Relaxed structures from a DFT study of an N dangling bond (backed by two Si) near the interface of Si3N4 on Si(001)

They can include metastable forms and reference structures, such as a clean host or a free molecule. Learned potentials proposed many of the starting structures, and made any amorphous part.

A reaction's end (H19N72Si163, net moment 1 μB), relaxed in r2SCAN:
254
Lattice="11.5491 0 0 0 11.5491 0 0.5542 0.4135 28.1478" pbc="T T T"
N 6.854 3.521 0.03
Si 6.554 8.947 0.043
N 11.4 5.01 0.103
N 6.563 10.638 0.13
H 0.095 5.979 0.266
N 4.029 3.916 0.475
N 4.153 0.226 0.577
Si 9.709 0.45 0.797
Si 9.918 4.543 0.984
Si 9.702 8.464 0.969
Si 2.47 3.445 1.148
Si 5.635 3.791 1.216
Si 2.539 11.511 1.237
Si 2.805 7.717 1.325
Si 5.645 11.411 1.417
Si 5.202 7.828 1.545
Si 9.96 2.359 2.221
Si 2.117 5.655 2.344
Si 9.76 6.383 2.373
Si 5.878 5.802 2.508
Si 9.62 10.2 2.484
Si 5.987 1.914 2.583
Si 2.158 9.629 2.577
Si 2.258 1.795 2.71
Si 5.709 9.671 2.931
Si 8.031 2.156 3.73
Si 0.176 6.051 3.699
Si 0.192 2.139 3.793
Si 7.866 6.045 3.771
Si 0.091 9.878 3.766
Si 3.959 5.767 3.887
Si 7.817 9.844 3.956
Si 4.138 1.925 4.058
Si 3.833 9.73 4.222
Si 0.176 4.105 5.11
Si 7.923 4.075 5.118
Si 0.161 7.921 5.141
Si 0.158 0.216 5.197
Si 7.888 0.265 5.23
Si 7.847 7.881 5.242
Si 4.041 3.924 5.302
Si 3.945 7.695 5.32
Si 3.999 0.117 5.497
Si 9.823 4.056 6.518
Si 9.804 0.175 6.605
Si 2.057 4.028 6.564
Si 6.015 4.028 6.561
Si 2.016 7.844 6.613
Si 5.926 7.836 6.601
Si 9.804 7.857 6.554
Si 2.007 0.198 6.691
Si 6.007 0.183 6.688
Si 9.808 2.148 7.918
Si 9.809 5.947 7.937
Si 5.973 2.145 7.982
Si 2.034 2.151 7.987
Si 2.05 5.93 7.959
Si 5.965 5.929 7.96
Si 2.063 9.764 7.977
Si 5.969 9.753 7.976
Si 9.802 9.765 7.954
Si 7.906 2.149 9.319
Si 4.005 2.154 9.295
Si 7.885 5.947 9.313
Si 11.708 5.932 9.338
Si 4.005 5.956 9.285
Si 7.881 9.738 9.343
Si 4.016 9.774 9.307
Si 11.683 2.15 9.351
Si 11.713 9.744 9.354
Si 4.016 0.185 10.595
Si 7.89 0.183 10.606
Si 11.714 0.175 10.628
Si 3.998 4.071 10.679
Si 7.88 4.066 10.716
Si 11.714 4.062 10.743
Si 4.014 7.845 10.698
Si 7.871 7.818 10.741
Si 11.725 7.817 10.748
Si 5.948 0.223 11.924
Si 2.104 0.206 11.958
Si 5.914 4.087 12.042
Si 9.798 11.673 11.97
Si 2.112 4.082 12.095
Si 9.797 4.073 12.093
Si 2.119 7.832 12.12
Si 5.917 7.829 12.1
Si 9.796 7.785 12.11
Si 5.883 2.129 13.312
Si 9.81 2.061 13.269
Si 2.077 9.856 13.329
Si 5.977 9.87 13.278
Si 2.149 2.106 13.351
Si 9.797 9.759 13.358
Si 2.144 5.933 13.6
Si 5.883 5.914 13.56
Si 9.804 5.92 13.595
Si 7.856 2.024 14.527
Si 11.735 2.029 14.594
Si 4.048 10.021 14.575
Si 7.863 9.74 14.679
Si 11.714 9.78 14.713
Si 4.028 2.199 14.79
Si 7.812 5.848 14.92
Si 11.768 5.928 14.985
Si 4.029 5.93 15.115
Si 7.855 11.724 15.921
Si 4.128 8.222 15.98
Si 11.656 11.729 16.017
Si 4.021 0.285 16.122
Si 7.871 3.745 16.076
Si 11.727 3.798 16.098
Si 7.775 7.867 16.151
Si 11.854 7.98 16.244
Si 4 3.815 16.571
H 9.625 9.786 17.123
Si 9.696 0.685 17.271
Si 9.804 3.161 17.279
Si 9.755 8.297 17.297
Si 2.369 8.684 17.405
Si 6.035 11.71 17.385
Si 2.005 11.795 17.401
Si 5.914 8.537 17.472
Si 6.175 3.229 17.642
Si 1.819 3.325 17.736
N 6.086 10.143 18.179
N 2.134 10.255 18.262
N 6.28 1.561 18.451
N 1.641 1.652 18.478
N 2.776 7.45 18.57
H 6.394 6.693 18.835
N 5.663 7.397 18.761
N 9.813 4.004 18.868
N 6.655 4.347 18.942
N 1.347 4.542 18.946
H 11.595 7.209 18.931
H 6.828 10.111 18.889
N 4.024 5.116 19.443
Si 4.187 6.848 19.427
N 11.164 9.887 19.422
Si 9.96 11.153 19.373
Si 1.368 7.354 19.573
Si 9.854 8.709 19.597
Si 8.233 4.073 19.665
Si 11.34 4.256 19.757
Si 1.269 10.158 19.795
Si 0.796 1.375 20.044
N 8.784 10.079 20.086
N 10.685 0.869 20.21
Si 6.416 1.7 20.211
Si 5.377 4.316 20.189
Si 2.478 4.908 20.277
H 10.058 1.647 20.384
N 7.828 2.625 20.605
N 1.659 8.754 20.581
N 5.105 2.719 20.694
N 0.509 2.93 20.651
N 1.756 6.348 20.845
N 1.605 11.547 20.802
H 6.178 8.777 20.896
H 3.981 10.21 20.904
N 9.312 7.763 20.97
N 8.4 5.05 21.081
N 4.171 7.177 21.201
N 10.958 5.068 21.269
N 5.989 0.583 21.503
H 6.523 5.804 21.611
Si 2.604 7.74 21.562
Si 8.377 9.236 21.563
N 6.654 9.3 21.63
N 5.791 5.107 21.672
Si 9.602 6.152 21.677
N 3.097 4.375 21.819
N 3.992 10.397 21.908
Si 11.248 3.482 22.038
Si 8.303 3.589 21.988
Si 4.88 1.81 22.151
Si 4.295 5.704 22.233
Si 2.646 11.477 22.24
Si 5.708 10.594 22.27
N 3.17 1.578 22.362
N 9.785 2.766 22.37
H 11.598 8.759 22.484
Si 2.502 3.107 22.837
H 11.006 11.557 22.797
N 11.313 7.958 23.038
N 0.817 3.035 23.211
N 2.446 8.089 23.155
N 8.96 9.53 23.212
H 6.093 8.061 23.323
N 9.278 6.412 23.413
N 7.997 3.797 23.701
H 5.438 7.942 23.663
N 8.208 0.936 23.848
N 5.432 2.025 23.816
Si 9.818 8.075 23.818
N 2.044 10.846 23.792
N 10.862 11.524 23.806
Si 9.105 2.401 23.893
N 4.214 5.91 23.93
Si 1.111 7.423 23.936
N 6.05 10.796 23.997
N 1.361 5.781 24.089
Si 9.207 11.07 24.168
Si 6.578 0.871 24.44
N 3.061 3.51 24.387
Si 2.617 9.27 24.364
H 0.592 5.271 24.512
Si 8.395 5.307 24.485
Si 11.985 2.743 24.835
Si 2.824 5.192 24.753
Si 0.764 11.542 24.771
N 7.049 6.248 24.928
Si 5.482 5.631 25.034
N 4.151 8.938 24.962
N 10.276 2.504 25.064
Si 4.454 2.785 25.068
N 1.351 8.428 25.328
Si 5.571 9.747 25.295
N 1.276 1.477 25.537
N 10.073 8.387 25.546
N 5.222 4.12 25.804
N 8.786 10.823 25.845
N 11.945 4.078 25.9
N 9.122 4.871 26.018
N 11.857 10.713 26.147
N 6.574 1.009 26.186
N 3.912 1.697 26.299
Si 10.308 3.706 26.253
N 6.978 8.812 26.277
Si 11.626 9.033 26.262
Si 8.798 9.21 26.346
N 2.806 5.329 26.496
Si 6.77 7.045 26.463
N 5.194 6.498 26.597
N 4.83 10.546 26.607
Si 2.294 1.699 26.936
Si 5.04 0.643 27.006
Si 8 11.931 27.026
Si 4.433 5.046 27.081
H 4.173 9.977 27.124
Si 1.412 4.562 27.161
H 10.272 3.238 27.636
Si 8.585 5.068 27.684
N 7.797 6.57 27.712
Si 11.988 11.066 27.825
N 9.038 1.319 27.89
N 2.054 3.164 27.936
H 2.981 8.322 28.042
N 11.588 9.241 28.029
N 2.031 11.867 27.993
H 7.742 2.966 28.118
H 8.39 7.3 28.092
N 8.833 8.997 28.059

A reaction's end (H19N72Si163, net moment 1 μB), relaxed in r2SCAN:
254
Lattice="11.5491 0 0 0 11.5491 0 0.5542 0.4135 28.1478" pbc="T T T"
N 6.897 3.416 0.072
N 11.448 4.951 0.147
H 7.874 6.755 0.076
N 8.461 8.563 0.066
Si 6.702 8.862 0.14
N 6.615 10.574 0.149
H 0.122 5.929 0.289
N 4.186 0.114 0.501
N 4.063 3.901 0.482
Si 9.75 0.385 0.78
Si 9.969 4.478 1.016
Si 9.878 8.429 1.028
Si 2.51 3.406 1.137
Si 5.663 3.741 1.228
Si 2.592 11.461 1.188
Si 2.887 7.689 1.351
Si 5.663 11.346 1.377
Si 5.284 7.806 1.627
Si 9.987 2.293 2.244
Si 2.175 5.627 2.361
Si 9.841 6.333 2.419
Si 5.922 5.753 2.536
Si 9.723 10.161 2.545
Si 5.989 1.852 2.581
Si 2.203 9.604 2.582
Si 2.297 1.745 2.69
Si 5.744 9.664 2.973
Si 8.04 2.122 3.728
Si 0.242 6.007 3.728
Si 0.238 2.098 3.792
Si 7.915 6.018 3.783
Si 0.165 9.867 3.814
Si 4.005 5.733 3.911
Si 7.864 9.835 3.965
Si 4.156 1.898 4.064
Si 3.86 9.733 4.242
Si 7.952 4.047 5.124
Si 0.216 4.065 5.126
Si 0.205 0.207 5.235
Si 7.922 0.251 5.245
Si 0.2 7.894 5.164
Si 7.878 7.863 5.248
Si 4.06 3.893 5.321
Si 3.976 7.679 5.323
Si 4.016 0.108 5.524
Si 9.851 4.034 6.52
Si 9.833 0.17 6.618
Si 2.084 4.006 6.586
Si 6.04 4.012 6.566
Si 2.05 7.837 6.627
Si 5.952 7.831 6.602
Si 9.831 7.849 6.56
Si 2.037 0.199 6.729
Si 6.033 0.175 6.695
Si 9.829 2.141 7.933
Si 9.826 5.934 7.935
Si 2.054 2.147 8.019
Si 5.993 2.136 7.99
Si 2.07 5.92 7.966
Si 5.979 5.919 7.958
Si 5.986 9.747 7.981
Si 2.084 9.758 7.993
Si 9.822 9.76 7.961
Si 4.027 2.157 9.309
Si 7.922 2.151 9.324
Si 7.898 5.949 9.308
Si 11.72 5.936 9.338
Si 4.021 5.959 9.288
Si 7.897 9.739 9.343
Si 4.035 9.774 9.315
Si 11.695 2.154 9.368
Si 11.727 9.746 9.361
Si 4.024 0.188 10.601
Si 7.897 0.186 10.604
Si 11.721 0.178 10.634
Si 4.004 4.078 10.684
Si 7.884 4.072 10.714
Si 11.719 4.071 10.747
Si 4.02 7.849 10.7
Si 7.877 7.821 10.736
Si 11.732 7.822 10.748
Si 5.956 0.237 11.923
Si 2.108 0.217 11.96
Si 5.918 4.105 12.041
Si 9.799 11.684 11.969
Si 2.113 4.098 12.098
Si 9.797 4.092 12.091
Si 2.122 7.843 12.12
Si 5.922 7.84 12.096
Si 9.798 7.797 12.105
Si 2.142 2.122 13.348
Si 5.878 2.147 13.305
Si 9.801 2.079 13.259
Si 9.789 9.773 13.35
Si 2.07 9.87 13.328
Si 5.976 9.883 13.268
Si 5.879 5.932 13.556
Si 9.798 5.941 13.591
Si 2.137 5.952 13.601
Si 7.847 2.055 14.521
Si 11.72 2.05 14.587
Si 4.045 10.047 14.562
Si 7.854 9.76 14.673
Si 11.699 9.802 14.708
Si 4.022 2.23 14.784
Si 7.806 5.879 14.915
Si 11.756 5.952 14.984
Si 4.022 5.956 15.11
Si 7.837 11.751 15.903
Si 4.115 8.251 15.965
Si 11.617 11.753 16.008
Si 4.001 0.313 16.105
Si 7.868 3.783 16.066
Si 11.708 3.821 16.087
Si 7.756 7.896 16.145
Si 11.819 8.008 16.24
Si 3.99 3.851 16.563
H 9.583 9.816 17.113
Si 9.658 0.71 17.274
Si 9.79 3.191 17.282
Si 9.72 8.332 17.311
Si 1.975 0.273 17.377
Si 2.346 8.716 17.376
Si 6.015 11.753 17.369
Si 5.893 8.577 17.466
Si 6.168 3.289 17.626
Si 1.801 3.341 17.717
N 6.058 10.187 18.164
N 2.086 10.281 18.228
N 6.264 1.62 18.408
N 1.611 1.675 18.448
N 2.763 7.46 18.511
N 5.639 7.434 18.746
H 11.565 7.16 18.829
N 9.807 4.04 18.866
N 6.658 4.397 18.931
N 1.338 4.545 18.928
H 6.388 6.755 18.853
H 6.752 10.149 18.921
N 4.017 5.148 19.42
Si 4.162 6.88 19.403
N 11.092 9.92 19.403
Si 9.889 11.182 19.39
Si 1.328 7.336 19.477
Si 9.783 8.74 19.622
Si 8.229 4.111 19.673
Si 11.332 4.282 19.763
Si 1.203 10.178 19.755
Si 0.754 1.401 20.015
N 8.729 10.108 20.132
N 10.639 0.919 20.171
Si 6.394 1.762 20.166
Si 5.378 4.38 20.18
Si 2.477 4.918 20.254
H 10.014 1.694 20.363
N 1.578 8.743 20.478
N 7.823 2.652 20.587
N 0.503 2.951 20.645
N 5.096 2.788 20.667
H 3.901 10.309 20.747
N 1.716 6.348 20.765
N 1.55 11.571 20.758
N 9.244 7.772 20.976
N 8.395 5.062 21.101
H 6.064 8.652 21.062
N 4.116 7.222 21.176
N 10.944 5.08 21.282
N 5.956 0.632 21.402
Si 2.519 7.747 21.476
H 6.529 5.855 21.63
Si 8.299 9.232 21.601
N 5.773 5.184 21.658
Si 9.589 6.173 21.711
N 6.572 9.291 21.671
N 3.088 4.429 21.821
N 3.927 10.444 21.758
Si 11.242 3.49 22.041
Si 8.307 3.591 21.995
Si 4.884 1.864 22.122
Si 4.277 5.768 22.231
Si 5.632 10.659 22.161
Si 2.618 11.522 22.173
N 3.17 1.617 22.335
N 9.785 2.754 22.363
H 11.495 8.688 22.454
Si 2.508 3.144 22.835
H 10.962 11.527 22.808
N 11.201 7.889 23.007
N 2.267 8.085 23.036
N 0.823 3.049 23.207
N 8.917 9.514 23.238
N 9.23 6.392 23.444
N 8.012 3.784 23.714
N 1.995 10.88 23.716
N 5.468 2.156 23.766
N 5.852 11.01 23.832
N 10.827 11.498 23.817
N 8.209 0.916 23.856
Si 9.113 2.375 23.891
N 4.226 5.99 23.946
Si 1.021 7.386 23.889
Si 9.749 8.056 23.864
N 1.349 5.767 24.108
H 4.217 7.981 24.198
Si 2.491 9.283 24.216
Si 9.175 11.031 24.2
Si 6.552 0.927 24.39
N 3.074 3.548 24.387
Si 8.384 5.285 24.527
H 6.442 8.723 24.483
H 0.609 5.244 24.57
N 4.067 8.906 24.587
Si 12.003 2.737 24.83
Si 2.835 5.225 24.765
Si 0.74 11.542 24.751
Si 5.478 9.726 24.933
N 7.082 6.26 25.023
N 10.295 2.49 25.053
Si 4.482 2.821 25.055
Si 5.5 5.699 25.079
N 1.311 8.427 25.247
N 1.294 1.465 25.518
N 10.097 8.348 25.585
N 5.219 4.165 25.81
N 11.957 4.056 25.921
N 8.793 10.747 25.872
N 9.131 4.833 26.055
N 11.871 10.7 26.136
N 6.61 1.001 26.152
Si 11.645 9.015 26.248
N 3.961 1.666 26.252
Si 10.321 3.67 26.258
N 4.94 10.469 26.398
N 2.814 5.35 26.513
Si 8.857 9.141 26.473
Si 6.836 7.019 26.607
N 7.193 8.674 26.626
N 5.21 6.533 26.657
Si 5.078 0.525 26.905
Si 2.35 1.673 26.894
H 4.29 9.861 26.88
Si 8.003 11.864 27.004
Si 4.446 5.068 27.101
Si 1.443 4.534 27.167
H 10.271 3.171 27.635
Si 8.623 4.971 27.74
Si 12.051 11.028 27.809
N 9.063 1.236 27.898
N 2.112 3.134 27.914
N 7.81 6.436 27.88
N 11.717 9.212 28.032
N 2.071 11.847 27.963
H 7.752 2.853 28.144
H 3.063 8.294 28.071

A reaction's end (H19N72Si163, net moment 1 μB), relaxed in r2SCAN:
254
Lattice="11.5491 0 0 0 11.5491 0 0.5542 0.4135 28.1478" pbc="T T T"
N 6.863 3.529 0.045
Si 6.547 8.974 0.008
N 11.414 4.998 0.121
H 0.077 5.983 0.232
N 6.601 10.668 0.158
N 4.031 3.918 0.485
N 4.175 0.277 0.603
Si 9.745 0.438 0.794
Si 9.927 4.538 0.984
Si 9.716 8.469 0.957
Si 2.476 3.437 1.145
Si 5.635 3.801 1.22
Si 2.566 11.524 1.236
Si 2.815 7.724 1.322
Si 5.663 11.43 1.423
Si 5.21 7.853 1.533
Si 9.968 2.353 2.239
Si 2.124 5.664 2.346
Si 9.766 6.387 2.385
Si 5.877 5.823 2.501
Si 9.641 10.184 2.503
Si 5.997 1.928 2.596
Si 2.171 9.634 2.581
Si 2.262 1.8 2.723
Si 5.714 9.68 2.934
Si 8.038 2.164 3.742
Si 0.184 6.052 3.7
Si 0.202 2.145 3.805
Si 7.867 6.052 3.769
Si 0.106 9.885 3.773
Si 3.964 5.775 3.889
Si 7.818 9.856 3.958
Si 4.145 1.934 4.064
Si 3.84 9.742 4.227
Si 0.178 4.114 5.123
Si 7.926 4.087 5.126
Si 0.165 7.926 5.149
Si 0.162 0.223 5.21
Si 7.892 0.273 5.239
Si 7.849 7.888 5.246
Si 4.042 3.933 5.308
Si 3.951 7.7 5.323
Si 4.002 0.124 5.505
Si 9.825 4.065 6.526
Si 9.805 0.182 6.612
Si 2.061 4.035 6.572
Si 6.017 4.035 6.566
Si 5.928 7.844 6.604
Si 2.019 7.853 6.616
Si 9.805 7.865 6.556
Si 2.01 0.207 6.699
Si 6.009 0.189 6.693
Si 9.806 2.156 7.925
Si 9.807 5.956 7.943
Si 2.033 2.158 7.994
Si 5.972 2.15 7.986
Si 2.051 5.938 7.964
Si 5.962 5.934 7.964
Si 2.064 9.772 7.982
Si 5.968 9.759 7.981
Si 9.802 9.773 7.96
Si 4.003 2.16 9.299
Si 7.903 2.156 9.322
Si 11.706 5.942 9.341
Si 4.004 5.964 9.289
Si 7.882 5.955 9.317
Si 7.879 9.743 9.346
Si 4.015 9.777 9.311
Si 11.68 2.157 9.355
Si 11.711 9.749 9.357
Si 4.01 0.19 10.596
Si 7.884 0.188 10.606
Si 11.711 0.181 10.629
Si 3.992 4.077 10.681
Si 7.873 4.071 10.718
Si 11.71 4.068 10.744
Si 7.866 7.824 10.745
Si 4.009 7.851 10.702
Si 11.723 7.825 10.752
Si 5.942 0.228 11.924
Si 2.098 0.211 11.959
Si 5.907 4.093 12.044
Si 9.792 11.677 11.968
Si 2.106 4.089 12.098
Si 9.791 4.08 12.093
Si 2.115 7.836 12.126
Si 5.91 7.833 12.103
Si 9.791 7.789 12.112
Si 5.873 2.133 13.31
Si 9.8 2.066 13.265
Si 2.069 9.862 13.331
Si 5.97 9.874 13.276
Si 2.14 2.112 13.351
Si 9.79 9.765 13.355
Si 2.135 5.937 13.605
Si 5.873 5.918 13.562
Si 9.796 5.924 13.596
Si 7.845 2.028 14.526
Si 11.723 2.035 14.593
Si 4.042 10.027 14.575
Si 7.855 9.742 14.678
Si 11.703 9.786 14.713
Si 4.018 2.206 14.792
Si 7.802 5.85 14.921
Si 11.757 5.932 14.989
Si 4.02 5.929 15.121
Si 7.849 11.726 15.916
Si 4.117 8.224 15.972
Si 11.639 11.736 16.014
Si 4.013 0.29 16.122
Si 7.86 3.747 16.076
Si 11.708 3.8 16.099
Si 7.768 7.87 16.147
Si 11.835 7.987 16.243
Si 3.988 3.812 16.582
H 9.6 9.792 17.115
Si 9.683 0.69 17.275
Si 9.787 3.165 17.288
Si 9.738 8.306 17.308
Si 2.359 8.687 17.397
Si 6.029 11.709 17.389
Si 1.992 11.797 17.402
Si 5.902 8.531 17.467
Si 6.169 3.22 17.646
Si 1.796 3.316 17.738
N 6.08 10.138 18.17
N 2.117 10.256 18.248
N 1.621 1.647 18.476
N 6.283 1.553 18.452
N 2.765 7.431 18.532
N 5.643 7.382 18.738
N 9.79 4.002 18.876
N 6.638 4.337 18.939
N 1.32 4.526 18.937
H 6.394 6.709 18.86
H 11.582 7.186 18.885
H 6.804 10.106 18.899
N 3.996 5.093 19.415
Si 4.168 6.827 19.41
N 11.145 9.893 19.412
Si 9.942 11.157 19.382
Si 1.351 7.334 19.533
Si 9.833 8.717 19.613
Si 8.209 4.075 19.682
Si 11.319 4.253 19.767
Si 1.253 10.155 19.791
Si 0.782 1.371 20.058
N 8.769 10.086 20.095
N 10.668 0.877 20.208
Si 6.398 1.694 20.226
Si 5.34 4.292 20.174
Si 2.459 4.89 20.27
H 10.043 1.651 20.405
N 1.638 8.732 20.532
N 7.803 2.632 20.622
N 5.064 2.695 20.669
N 0.497 2.93 20.661
N 1.732 6.331 20.806
H 4.014 10.317 20.847
N 1.59 11.54 20.802
H 6.161 8.852 20.874
N 9.285 7.771 20.978
N 8.381 5.057 21.093
N 4.148 7.16 21.172
N 10.938 5.068 21.276
N 5.981 0.596 21.523
Si 2.576 7.721 21.529
N 5.757 5.069 21.647
H 6.498 5.753 21.593
Si 8.351 9.252 21.582
N 6.634 9.351 21.624
Si 9.584 6.16 21.694
N 3.075 4.37 21.817
N 3.985 10.411 21.864
Si 8.285 3.596 22.006
Si 11.238 3.486 22.052
Si 4.864 1.814 22.158
Si 4.283 5.705 22.229
Si 5.684 10.607 22.3
Si 2.643 11.459 22.25
N 3.155 1.573 22.372
N 9.771 2.774 22.38
H 11.578 8.752 22.5
H 6.28 7.516 22.62
Si 2.491 3.103 22.846
H 11.024 11.532 22.811
H 6.686 7.072 23.049
N 11.278 7.947 23.04
N 2.376 8.061 23.098
N 0.805 3.026 23.223
N 8.946 9.538 23.227
N 9.256 6.414 23.431
N 7.992 3.806 23.723
N 5.437 2.056 23.817
Si 9.798 8.078 23.835
N 2.086 10.797 23.792
N 10.885 11.508 23.82
N 8.218 0.94 23.859
Si 9.101 2.407 23.906
N 4.205 5.906 23.922
Si 1.088 7.416 23.927
N 6.035 10.84 24.01
N 1.339 5.767 24.09
Si 9.22 11.076 24.182
Si 2.753 9.172 24.333
Si 6.58 0.89 24.445
N 3.052 3.512 24.395
H 0.578 5.258 24.524
Si 8.381 5.316 24.51
Si 2.813 5.198 24.747
N 4.288 8.806 24.749
Si 11.982 2.716 24.847
Si 0.815 11.498 24.761
N 7.046 6.26 24.987
N 10.269 2.497 25.082
Si 4.462 2.812 25.071
Si 5.457 5.69 25.051
N 1.389 8.387 25.327
Si 5.464 9.773 25.271
N 1.292 1.455 25.537
N 10.085 8.388 25.558
N 5.217 4.157 25.807
N 11.946 4.052 25.92
N 8.816 10.833 25.865
N 9.127 4.882 26.036
N 11.901 10.687 26.149
N 6.606 1.043 26.199
Si 11.669 9.006 26.25
N 3.938 1.719 26.313
Si 10.306 3.707 26.261
N 7.005 8.832 26.323
Si 8.813 9.215 26.362
N 2.801 5.329 26.5
Si 6.76 7.077 26.503
N 5.18 6.526 26.638
N 4.867 10.575 26.648
Si 2.317 1.695 26.926
Si 5.074 0.659 27.016
H 4.014 10.124 26.952
Si 8.024 11.944 27.026
Si 4.43 5.061 27.087
Si 1.42 4.553 27.164
H 10.246 3.262 27.657
Si 8.584 5.084 27.694
N 7.789 6.577 27.753
Si 12.024 11.042 27.818
N 9.072 1.321 27.908
N 2.061 3.156 27.946
H 2.975 8.32 28.046
N 11.614 9.225 28.035
N 2.057 11.866 28
H 7.737 2.972 28.116
H 8.381 7.31 28.131
N 8.846 9.012 28.082
